Relaxed surfaces of RbSc3S4 (P63/mmc)

Miller indices refer to the conventional cell with roughly a = 3.8 Å, c = 27.1 Å. A slab's termination, or an adsorbate's site, needn't be the most stable one. Unless it was free, the lattice is the bulk crystal's, which may come from another functional.

A (10-13) slab (8 Rb, 32 S and 24 Sc atoms), relaxed in r2SCAN with the first 39 atoms held:
64
Lattice="3.7618 0 0 1.8809 28.8452 0 0 0 31.165" pbc="T T F"
Rb 3.762 16.207 12.282
S 1.881 13.57 12.487
Sc 1.881 20.154 12.55
Sc 3.762 23.326 12.538
Sc 1.881 26.498 12.526
S 3.762 4.237 12.589
Rb 1.881 1.6 12.793
Sc 3.762 11.892 13.037
S 1.881 10.111 13.55
S 3.762 27.441 14.02
Sc 3.762 8.352 14.07
S 1.881 18.108 14.121
S 3.762 21.199 14.08
S 1.881 24.35 14.061
S 1.881 6.592 14.591
Sc 3.762 4.812 15.104
Rb 1.881 15.103 15.348
S 3.762 12.467 15.552
Sc 3.762 19.05 15.615
Sc 1.881 22.222 15.603
Sc 3.762 25.395 15.591
S 1.881 3.133 15.654
Rb 3.762 0.497 15.858
Sc 1.881 10.788 16.102
S 3.762 9.007 16.615
Sc 1.881 7.248 17.136
S 1.881 20.095 17.145
S 3.762 23.246 17.126
S 1.881 26.337 17.085
S 3.762 17.004 17.186
S 3.762 5.488 17.656
Sc 1.881 3.708 18.169
Rb 3.762 13.999 18.413
S 1.881 11.363 18.617
S 3.762 2.029 18.719
Sc 1.881 17.947 18.68
Sc 3.762 21.119 18.668
Sc 1.881 24.291 18.656
Rb 3.762 28.238 18.923
S 1.881 20.242 7.883
S 3.762 23.522 8.201
Rb 1.881 17.227 8.705
Sc 3.762 21.089 9.132
S 3.762 14.483 9.328
Sc 1.881 24.272 9.609
Sc 1.881 13.021 10.094
S 3.762 11.107 10.42
S 3.762 19.228 11.043
S 1.881 22.251 11.035
S 3.762 25.595 10.975
Sc 1.881 9.423 11.204
S 3.762 7.613 11.436
Sc 1.881 5.965 12.249
Sc 3.762 9.633 18.958
S 1.881 7.976 19.772
Sc 3.762 6.159 20.008
S 1.881 22.099 20.189
S 3.762 25.298 20.165
S 1.881 4.466 20.795
Sc 3.762 2.543 21.118
Sc 3.762 23.367 21.735
S 1.881 1.061 21.881
Rb 1.881 27.098 22.538
S 1.881 23.908 23.181

A (20-23) slab (14 Rb, 56 S and 42 Sc atoms), relaxed in r2SCAN with the first 72 atoms held:
112
Lattice="3.7618 0 0 1.8809 55.151 0 0 0 31.878" pbc="T T F"
S 1.881 52.156 12.204
Sc 3.762 23.007 12.472
Rb 1.881 5.33 12.599
Sc 3.762 12.2 12.733
Sc 3.762 36.746 12.739
Sc 1.881 42.805 12.727
S 3.762 49.115 12.759
Rb 1.881 19.07 12.866
Sc 3.762 1.394 12.994
S 3.762 27.395 13.262
S 1.881 10.552 13.539
S 3.762 16.504 13.508
S 3.762 41.135 13.529
Sc 3.762 53.419 13.534
S 1.881 35.183 13.561
S 1.881 24.292 13.807
Sc 1.881 50.293 14.075
Rb 3.762 32.617 14.202
S 1.881 2.572 14.309
Sc 3.762 8.882 14.342
Sc 1.881 14.941 14.33
Sc 1.881 39.487 14.336
S 3.762 21.251 14.362
Rb 3.762 46.357 14.469
Sc 1.881 28.681 14.597
S 1.881 54.682 14.865
S 3.762 13.271 15.132
Sc 3.762 25.555 15.137
S 3.762 37.839 15.143
S 1.881 43.791 15.111
S 1.881 7.319 15.164
S 3.762 51.579 15.41
Sc 1.881 22.429 15.678
Rb 3.762 4.753 15.805
Sc 1.881 11.623 15.939
S 3.762 29.859 15.912
Sc 1.881 36.169 15.945
Sc 3.762 42.228 15.933
S 1.881 48.538 15.966
Rb 3.762 18.493 16.073
Sc 1.881 0.816 16.2
S 1.881 26.818 16.468
S 3.762 9.975 16.746
S 1.881 15.927 16.714
S 1.881 40.558 16.735
Sc 1.881 52.842 16.741
S 3.762 34.605 16.767
S 3.762 23.714 17.013
Sc 3.762 49.716 17.281
Rb 1.881 32.04 17.409
S 3.762 1.995 17.516
Sc 1.881 8.305 17.548
Sc 3.762 14.364 17.536
Sc 3.762 38.91 17.542
S 1.881 20.673 17.569
Rb 1.881 45.78 17.676
Sc 3.762 28.103 17.803
S 3.762 54.105 18.071
S 1.881 12.694 18.339
Sc 1.881 24.978 18.344
S 1.881 37.262 18.349
S 3.762 43.214 18.317
S 3.762 6.741 18.37
S 1.881 51.001 18.616
Sc 3.762 21.852 18.884
Rb 1.881 4.176 19.012
Sc 3.762 11.046 19.145
S 1.881 29.282 19.119
Sc 1.881 41.651 19.139
Sc 3.762 35.592 19.151
Sc 3.762 0.239 19.406
S 3.762 26.241 19.674
Rb 3.762 47.423 7.734
S 3.762 22.732 7.967
S 1.881 44.797 8.623
Rb 3.762 19.657 9.113
S 3.762 52.869 9.201
Sc 1.881 23.477 9.323
S 1.881 49.566 9.435
Sc 3.762 43.462 9.669
S 1.881 16.979 10.216
S 1.881 41.632 10.268
Sc 1.881 53.902 10.476
S 3.762 24.995 10.639
Sc 3.762 50.727 10.617
S 1.881 21.783 11.143
Sc 3.762 15.633 11.21
Rb 1.881 46.935 11.204
Sc 3.762 40.079 11.312
S 1.881 0.247 11.612
S 1.881 13.784 11.802
S 1.881 38.309 11.804
S 3.762 44.401 11.943
Sc 1.881 26.064 12.136
Sc 3.762 52.352 19.764
S 1.881 34.033 20.023
S 3.762 40.135 20.045
S 1.881 9.47 20.079
Sc 1.881 38.425 20.51
S 1.881 1.474 20.729
Sc 3.762 7.619 20.667
Sc 1.881 27.656 21.022
S 1.881 53.406 21.246
Rb 3.762 31.409 21.485
S 3.762 36.918 21.523
S 1.881 6.275 21.657
Sc 1.881 35.084 22.307
S 3.762 28.327 22.396
Sc 3.762 54.936 22.553
Rb 3.762 3.599 22.772
S 3.762 34.018 23.399
S 3.762 0.532 23.904

A (11-26) slab (12 Rb, 48 S and 36 Sc atoms), relaxed in r2SCAN:
96
Lattice="6.5155 0 0 0 29.3919 0 0 0 26.3202" pbc="T T F"
S 0.27 22.956 7.792
S 3.088 8.194 7.854
Rb 2.226 5.198 8.142
Rb 1.003 19.901 8.135
Sc 6.505 12.506 8.49
S 4.394 13.862 8.659
S 5.551 28.634 8.659
Sc 1.098 9.177 8.783
Sc 2.297 23.763 8.843
S 5.389 10.472 9.21
S 4.316 25.209 9.178
S 2.964 1.888 9.407
S 0.35 16.577 9.385
Sc 1.004 0.41 9.54
Sc 2.292 15.044 9.51
S 6.434 7.086 9.584
S 3.386 21.713 9.584
Sc 3.239 11.85 9.829
Sc 5.579 23.062 9.982
Sc 6.323 26.595 9.953
Sc 4.262 8.334 10.059
Rb 5.348 4.13 10.278
Rb 4.442 18.768 10.274
S 2.083 27.829 10.424
S 1.141 13.174 10.55
Sc 4.2 29.338 10.772
Sc 5.635 14.707 10.858
S 1.088 24.449 10.888
S 2.154 9.715 10.965
S 0.071 21.021 11.235
S 3.161 6.299 11.266
S 6.331 1.241 11.506
Sc 0.037 11.164 11.507
S 3.439 15.911 11.504
Sc 3.255 25.8 11.494
Sc 2.211 22.249 11.913
Sc 0.996 7.537 11.961
Rb 2.108 3.387 12.145
S 4.379 12.494 12.109
Rb 1.129 18.087 12.138
S 5.324 27.25 12.116
S 5.364 8.974 12.508
S 4.385 23.663 12.462
Sc 2.218 13.891 12.714
Sc 0.95 28.575 12.757
S 6.397 5.546 13.149
S 3.337 20.224 13.066
Sc 6.499 25.109 13.083
S 3.14 0.484 13.171
Sc 3.241 10.313 13.237
S 0.079 15.197 13.254
Sc 4.208 6.847 13.564
Sc 5.475 21.531 13.606
S 2.106 26.448 13.812
S 1.127 11.758 13.859
Rb 5.366 2.643 14.175
S 2.066 8.172 14.204
Rb 4.386 17.335 14.182
S 1.121 22.927 14.212
Sc 5.469 13.172 14.407
Sc 4.254 27.885 14.359
S 3.073 4.789 14.814
Sc 6.513 9.622 14.826
S 0.182 19.511 14.816
Sc 3.295 24.258 14.813
S 3.329 14.401 15.085
S 6.418 29.123 15.054
S 4.346 10.973 15.432
S 5.411 25.707 15.355
Sc 0.942 6.083 15.548
Sc 2.377 20.714 15.462
S 4.398 22.247 15.771
S 5.341 7.593 15.896
Rb 2.09 1.9 16.042
Rb 1.184 16.654 16.046
Sc 2.321 12.36 16.339
Sc 1.004 27.088 16.261
Sc 3.065 8.827 16.367
Sc 6.497 23.571 16.491
S 0.128 13.709 16.736
S 3.176 28.336 16.736
Sc 4.262 5.62 16.781
Sc 5.55 20.378 16.81
S 6.221 4.142 16.913
S 3.607 18.845 16.935
S 1.059 10.213 17.142
S 2.131 24.95 17.11
Sc 5.554 11.659 17.477
Sc 4.356 26.245 17.538
S 2.294 6.788 17.661
S 1.137 21.56 17.661
Sc 3.248 22.916 17.83
Rb 5.484 0.832 18.178
Rb 4.261 15.521 18.186
S 3.528 12.466 18.528
S 6.346 27.228 18.466

A (11-22) slab (12 Rb, 48 S and 36 Sc atoms), relaxed in r2SCAN:
96
Lattice="6.5155 0 0 0 27.3985 0 0 0 27.0784" pbc="T T F"
S 5.579 1.171 8.233
Rb 5.119 6.52 8.187
S 4.374 14.786 8.239
Rb 4.706 20.185 8.177
S 3.021 3.908 8.318
S 0.299 17.591 8.299
Sc 6.49 13.422 8.443
Sc 2.278 16.19 8.736
Sc 1.019 2.569 8.756
S 3.062 8.999 9.043
S 0.28 22.723 8.983
Sc 1.109 10.331 9.643
S 5.373 11.661 9.685
S 4.318 25.405 9.666
Sc 2.274 23.935 9.753
Sc 3.239 13.171 9.912
Sc 4.215 2.461 10.044
Sc 6.328 26.96 10.031
S 2.087 0.887 10.14
Sc 5.614 16.231 10.105
S 1.131 14.644 10.232
S 6.336 3.921 10.397
S 3.439 17.593 10.381
Rb 2.117 6.229 10.457
Rb 1.15 19.906 10.457
S 6.398 8.546 10.967
S 3.42 22.185 11
Sc 4.241 9.876 11.128
Sc 5.591 23.579 11.053
S 1.081 25.164 11.52
S 2.151 11.439 11.599
Sc 0.03 12.96 11.713
Sc 3.243 26.61 11.734
S 5.322 0.78 11.93
S 4.379 14.414 11.925
Sc 2.224 15.923 12.117
Sc 0.956 2.238 12.175
S 3.152 3.583 12.209
S 0.069 17.3 12.272
Rb 5.345 5.978 12.607
Rb 4.418 19.628 12.623
S 0.079 21.999 12.847
S 3.14 8.269 12.872
Sc 2.213 23.364 13.118
Sc 0.982 9.639 13.16
S 5.357 11.148 13.295
S 4.387 24.843 13.268
Sc 6.506 26.386 13.458
Sc 3.249 12.646 13.62
S 2.099 0.485 13.783
S 1.129 14.189 13.81
Sc 4.239 1.994 13.918
Sc 5.47 15.668 13.96
S 6.398 3.364 14.206
S 3.337 17.033 14.231
Rb 2.087 5.655 14.472
Rb 1.16 19.404 14.455
S 3.327 21.732 14.806
S 6.41 8.051 14.87
Sc 4.214 9.395 14.904
Sc 5.482 23.109 14.961
S 2.065 10.854 15.148
S 1.121 24.618 15.153
Sc 6.501 12.422 15.344
Sc 3.288 26.072 15.366
S 5.409 0.194 15.479
S 4.339 13.868 15.559
Sc 0.984 1.757 15.951
Sc 2.333 15.453 16.025
S 3.14 3.088 16.112
S 0.163 16.846 16.078
Rb 5.375 5.405 16.621
Rb 4.407 19.125 16.622
S 3.079 7.712 16.681
S 0.182 21.439 16.697
S 4.389 24.388 16.846
S 5.344 10.746 16.938
Sc 0.957 9.173 17.035
Sc 3.07 12.072 17.048
Sc 2.356 22.801 16.974
Sc 6.497 25.86 17.166
Sc 5.532 15.097 17.326
Sc 4.367 1.302 17.436
S 1.06 13.627 17.412
S 2.115 27.371 17.393
S 6.32 2.634 18.035
S 3.538 16.309 18.096
Sc 4.277 9.064 18.323
Sc 5.536 22.841 18.342
Sc 3.232 25.61 18.636
S 6.278 7.726 18.761
S 2.321 10.462 18.845
S 3.557 21.441 18.78
S 1.117 24.246 18.839
Rb 1.861 5.113 18.892
Rb 1.449 18.847 18.901

A (11-20) slab (12 Rb, 48 S and 36 Sc atoms), relaxed in r2SCAN:
96
Lattice="6.5155 0 0 0 27.1391 0 0 0 25.3044" pbc="T T F"
Rb 1.741 6.785 7.264
Rb 4.774 20.354 7.264
S 6.148 4.197 7.709
S 6.148 9.372 7.709
S 0.368 17.767 7.709
S 0.368 22.942 7.709
S 2.085 1.446 7.997
S 2.085 12.123 7.997
S 4.431 15.016 7.997
S 4.431 25.693 7.997
Sc 4.161 2.896 8.338
Sc 4.161 10.673 8.338
Sc 2.355 16.466 8.338
Sc 2.355 24.243 8.338
Sc 0 0 8.386
Sc 0 13.57 8.386
Rb 5.309 6.785 9.541
Rb 1.207 20.354 9.541
Sc 0.852 3.085 9.658
Sc 0.852 10.485 9.658
Sc 5.664 16.654 9.658
Sc 5.664 24.054 9.658
Sc 3.258 0 9.841
S 3.014 4.485 9.779
S 3.014 9.085 9.779
Sc 3.258 13.57 9.841
S 3.502 18.055 9.779
S 3.502 22.654 9.779
S 5.358 1.499 9.989
S 5.358 12.071 9.989
S 1.157 15.069 9.989
S 1.157 25.64 9.989
Sc 0 0 11.687
S 2.101 1.531 11.709
Sc 4.241 3.039 11.732
S 6.385 4.425 11.659
Rb 2.037 6.785 11.741
S 6.385 9.145 11.659
Sc 4.241 10.531 11.732
S 2.101 12.038 11.709
Sc 0 13.57 11.687
S 4.415 15.101 11.709
Sc 2.274 16.608 11.732
S 0.131 17.994 11.659
Rb 4.478 20.354 11.741
S 0.131 22.714 11.659
Sc 2.274 24.1 11.732
S 4.415 25.608 11.709
Sc 3.258 0 13.618
S 5.359 1.531 13.596
Sc 0.983 3.039 13.573
S 3.127 4.425 13.646
Rb 5.295 6.785 13.563
S 3.127 9.145 13.646
Sc 0.983 10.531 13.573
S 5.359 12.038 13.596
Sc 3.258 13.57 13.618
S 1.157 15.101 13.596
Sc 5.532 16.608 13.573
S 3.389 17.994 13.646
Rb 1.221 20.354 13.563
S 3.389 22.714 13.646
Sc 5.532 24.1 13.573
S 1.157 25.608 13.596
S 2.1 1.499 15.316
S 2.1 12.071 15.316
S 4.415 15.069 15.316
S 4.415 25.64 15.316
Sc 0 0 15.464
S 6.271 4.485 15.526
S 6.271 9.085 15.526
Sc 0 13.57 15.464
S 0.244 18.055 15.526
S 0.244 22.654 15.526
Sc 4.109 3.085 15.646
Sc 4.109 10.485 15.646
Sc 2.406 16.654 15.646
Sc 2.406 24.054 15.646
Rb 2.051 6.785 15.763
Rb 4.464 20.354 15.763
Sc 3.258 0 16.918
Sc 3.258 13.57 16.918
Sc 0.903 2.896 16.967
Sc 0.903 10.673 16.967
Sc 5.612 16.466 16.967
Sc 5.612 24.243 16.967
S 5.343 1.446 17.308
S 5.343 12.123 17.308
S 1.173 15.016 17.308
S 1.173 25.693 17.308
S 2.89 4.197 17.595
S 2.89 9.372 17.595
S 3.626 17.767 17.595
S 3.626 22.942 17.595
Rb 4.999 6.785 18.04
Rb 1.517 20.354 18.04

A (10-10) slab (8 Rb, 32 S and 24 Sc atoms), relaxed in r2SCAN:
64
Lattice="3.7618 0 0 0 27.1391 0 0 0 28.9311" pbc="T T F"
S 0 16.106 7.478
S 0 23.211 7.812
Sc 0 13.744 8.458
Rb 1.881 6.867 8.563
S 1.881 12.098 8.994
Sc 1.881 24.14 9.049
S 1.881 1.598 9.134
Sc 1.881 16.27 9.158
Rb 0 20.426 9.355
Sc 0 2.865 10.206
S 0 25.706 10.198
Sc 0 10.828 10.308
S 0 15.062 10.531
S 1.881 4.511 10.996
S 1.881 9.223 11.036
S 1.881 18.043 11.039
S 1.881 22.739 11.135
Sc 1.881 0.094 11.168
Sc 1.881 13.529 11.331
Rb 0 6.865 12.188
S 0 1.539 12.324
Sc 0 24.132 12.29
S 0 12.1 12.441
Sc 0 16.743 12.357
Rb 1.881 20.391 13.248
Sc 1.881 3.136 13.266
S 1.881 25.665 13.347
Sc 1.881 10.558 13.384
S 1.881 15.173 13.485
Sc 0 0.042 14.425
S 0 4.509 14.394
S 0 9.169 14.468
Sc 0 13.611 14.507
S 0 18.079 14.537
S 0 22.739 14.463
S 1.881 1.604 15.446
Sc 1.881 24.128 15.547
S 1.881 12.095 15.584
Rb 1.881 6.821 15.683
Sc 1.881 16.705 15.665
S 0 25.67 16.49
Sc 0 3.173 16.574
Sc 0 10.562 16.641
S 0 15.109 16.607
Rb 0 20.435 16.743
Sc 1.881 27.099 17.6
S 1.881 9.169 17.796
Sc 1.881 13.663 17.764
S 1.881 4.474 17.892
S 1.881 18.081 17.935
S 1.881 22.792 17.895
S 0 1.493 18.4
Sc 0 24.398 18.623
S 0 12.136 18.733
Sc 0 16.434 18.725
Rb 0 6.856 19.576
Sc 1.881 2.701 19.773
S 1.881 15.168 19.797
Sc 1.881 10.57 19.882
S 1.881 25.668 19.937
Rb 1.881 20.436 20.368
Sc 0 0.175 20.473
S 0 9.641 21.119
S 0 2.536 21.453

A (11-28) slab (14 Rb, 56 S and 42 Sc atoms), relaxed in r2SCAN:
112
Lattice="6.5155 0 0 0 31.0313 0 0 0 27.2041" pbc="T T F"
Rb 2.167 4.41 8.075
S 3.2 7.288 8.104
S 2.004 10.679 8.1
Rb 4.349 19.925 8.075
S 3.315 22.803 8.104
S 4.512 26.194 8.1
S 3.118 0.976 8.897
Sc 5.433 15.121 8.887
S 3.397 16.491 8.897
Sc 1.082 30.637 8.887
Sc 1.248 8.459 8.995
Sc 0.076 11.851 9.023
Sc 5.267 23.974 8.995
Sc 6.439 27.367 9.023
S 4.352 13.072 9.496
S 2.163 28.587 9.496
S 0.002 6.285 9.662
S 5.456 9.693 9.689
S 6.514 21.8 9.662
S 1.06 25.208 9.689
Rb 5.359 3.294 10
Rb 1.156 18.81 10
Sc 2.287 14.481 10.213
Sc 4.228 29.997 10.213
Sc 4.327 7.397 10.262
Sc 2.189 22.913 10.262
Sc 3.252 10.99 10.382
Sc 3.263 26.505 10.382
S 6.387 0.27 10.854
S 0.128 15.785 10.854
S 1.142 12.3 11.224
S 5.373 27.815 11.224
S 3.217 5.311 11.305
S 2.188 8.754 11.285
S 3.298 20.827 11.305
S 4.328 24.269 11.285
Rb 2.188 2.31 11.819
Rb 4.327 17.826 11.819
Sc 5.493 13.549 11.928
Sc 1.023 29.065 11.928
Sc 0.009 10.12 12.041
Sc 6.506 25.636 12.041
Sc 1.051 6.463 12.082
Sc 5.464 21.978 12.082
S 3.326 14.815 12.525
S 3.19 30.331 12.525
S 5.407 7.83 12.784
S 4.362 11.361 12.777
S 1.108 23.345 12.784
S 2.154 26.876 12.777
S 6.449 4.337 12.943
S 0.066 19.853 12.943
Sc 2.228 12.711 13.52
Sc 4.287 28.226 13.52
Rb 5.385 1.374 13.602
Sc 3.258 9.131 13.602
Rb 1.13 16.889 13.602
Sc 3.258 24.647 13.602
Sc 4.287 5.552 13.684
Sc 2.228 21.068 13.684
S 0.066 13.925 14.261
S 6.449 29.441 14.261
S 2.154 6.902 14.427
S 1.108 10.433 14.42
S 4.362 22.418 14.427
S 5.407 25.949 14.42
S 3.19 3.447 14.679
S 3.326 18.963 14.679
Sc 5.464 11.8 15.122
Sc 1.051 27.316 15.122
Sc 6.506 8.143 15.163
Sc 0.009 23.658 15.163
Sc 1.023 4.714 15.276
Sc 5.493 20.229 15.276
Rb 2.188 0.437 15.385
Rb 4.327 15.953 15.385
S 4.328 9.509 15.919
S 3.298 12.951 15.899
S 2.188 25.025 15.919
S 3.217 28.467 15.899
S 5.373 5.963 15.981
S 1.142 21.479 15.981
S 6.387 2.478 16.351
S 0.128 17.993 16.351
Sc 3.263 7.273 16.822
Sc 3.252 22.789 16.822
Sc 2.189 10.866 16.942
Sc 4.327 26.381 16.942
Sc 4.228 3.782 16.991
Sc 2.287 19.298 16.991
Rb 1.156 14.969 17.204
Rb 5.359 30.485 17.204
S 1.06 8.57 17.515
S 6.514 11.978 17.542
S 5.456 24.086 17.515
S 0.002 27.494 17.542
S 2.163 5.191 17.708
S 4.352 20.707 17.708
Sc 6.439 6.412 18.181
Sc 5.267 9.804 18.209
Sc 0.076 21.927 18.181
Sc 1.248 25.32 18.209
S 3.118 1.772 18.307
Sc 1.082 3.142 18.317
S 3.397 17.287 18.307
Sc 5.433 18.657 18.317
S 4.512 7.584 19.104
S 3.315 10.975 19.1
Rb 4.349 13.853 19.129
S 2.004 23.1 19.104
S 3.2 26.491 19.1
Rb 2.167 29.369 19.129

A (11-27) slab (14 Rb, 56 S and 42 Sc atoms), relaxed in r2SCAN with the first 43 atoms held:
112
Lattice="6.5155 0 0 3.2578 30.1642 0 0 0 28.608" pbc="T T F"
Sc 2.172 11.606 12.006
S 6.516 3.348 12.181
S 5.43 24.927 12.197
Sc 3.258 8.104 12.397
S 6.516 12.86 12.614
S 4.344 21.445 12.598
Rb 5.43 0.358 12.82
Sc 4.344 4.601 12.789
Sc 7.601 26.278 12.852
S 1.086 9.435 13.043
S 3.258 18.02 13.027
Sc 6.516 22.775 13.243
S 2.172 5.952 13.444
S 3.258 27.531 13.46
Sc 5.43 19.273 13.635
Sc 5.43 10.785 13.698
Rb 4.344 15.029 13.667
S 3.258 2.527 13.873
S 8.687 24.106 13.889
Sc 6.516 7.283 14.09
S 3.258 12.039 14.306
S 7.601 20.624 14.29
Sc 1.086 3.78 14.481
Sc 4.344 25.457 14.544
Rb 5.43 29.701 14.513
S 4.344 8.614 14.735
S 6.516 17.199 14.719
Sc 3.258 21.954 14.936
S 5.43 5.131 15.136
S 6.516 26.71 15.152
Sc 2.172 18.452 15.327
Sc 2.172 9.964 15.391
Rb 7.601 14.208 15.359
S 6.516 1.706 15.565
S 5.43 23.285 15.581
Sc 3.258 6.462 15.782
S 6.516 11.218 15.999
S 4.344 19.803 15.982
Sc 4.344 2.959 16.173
Sc 7.601 24.636 16.237
Rb 8.687 28.88 16.205
S 1.086 7.793 16.427
S 3.258 16.378 16.411
S 6.79 20.928 7.822
Rb 7.498 17.899 8.04
S 5.226 8.427 8.442
S 6.47 5.026 8.769
Rb 5.388 2.173 8.903
Sc 8.817 21.683 8.917
Sc 2.12 13.007 8.98
S 6.615 14.396 8.971
S 4.358 23.116 9.246
Sc 3.295 9.678 9.27
Sc 4.515 6.281 9.537
S 7.562 10.955 9.634
S 3.373 19.608 9.59
Sc 7.603 27.678 9.809
S 9.627 29.082 9.835
Sc 5.573 20.941 10.02
Sc 6.438 24.382 10.046
S 2.18 7.561 10.099
Rb 4.425 16.703 10.118
Sc 5.502 12.414 10.323
S 3.279 4.182 10.415
S 8.687 25.641 10.484
Sc 6.487 8.917 10.679
Rb 2.087 1.269 10.936
Sc 1.072 5.328 10.916
S 3.34 13.757 10.92
S 7.6 22.267 10.988
Sc 4.25 27.098 11.133
S 6.536 18.856 11.249
S 4.356 10.265 11.43
Sc 3.251 23.614 11.584
S 5.465 6.762 11.791
S 6.409 28.43 11.762
Rb 7.584 15.885 11.874
Sc 2.172 20.075 11.945
Sc 6.53 21.092 16.613
S 2.163 4.298 16.75
S 3.228 25.914 16.884
Sc 5.521 17.514 17.112
S 8.709 22.481 17.238
S 3.171 0.797 17.26
Sc 5.457 9.242 17.272
Rb 4.404 13.333 17.252
Sc 6.554 5.641 17.509
S 7.568 19.025 17.547
S 3.248 10.382 17.767
Sc 1.016 2.147 17.852
S 4.347 7.002 18.08
Sc 4.266 23.932 18.137
Rb 5.351 27.973 18.083
S 6.743 15.505 18.317
Sc 3.135 20.312 18.371
S 5.476 3.606 18.547
Sc 2.164 17.067 18.451
S 6.499 25.056 18.606
Sc 2.021 8.29 18.674
Sc 3.232 4.884 18.908
S 5.357 21.73 18.888
S 6.415 0.164 19.183
Sc 4.397 1.554 19.191
Rb 7.661 12.396 19.342
S 6.57 9.533 19.421
S 4.302 18.191 19.356
Sc 7.709 22.955 19.481
Sc 6.388 19.665 19.62
S 1.303 6.132 19.745
Rb 8.63 27.061 20.11
S 3.149 24.192 20.285
S 8.357 20.773 20.584
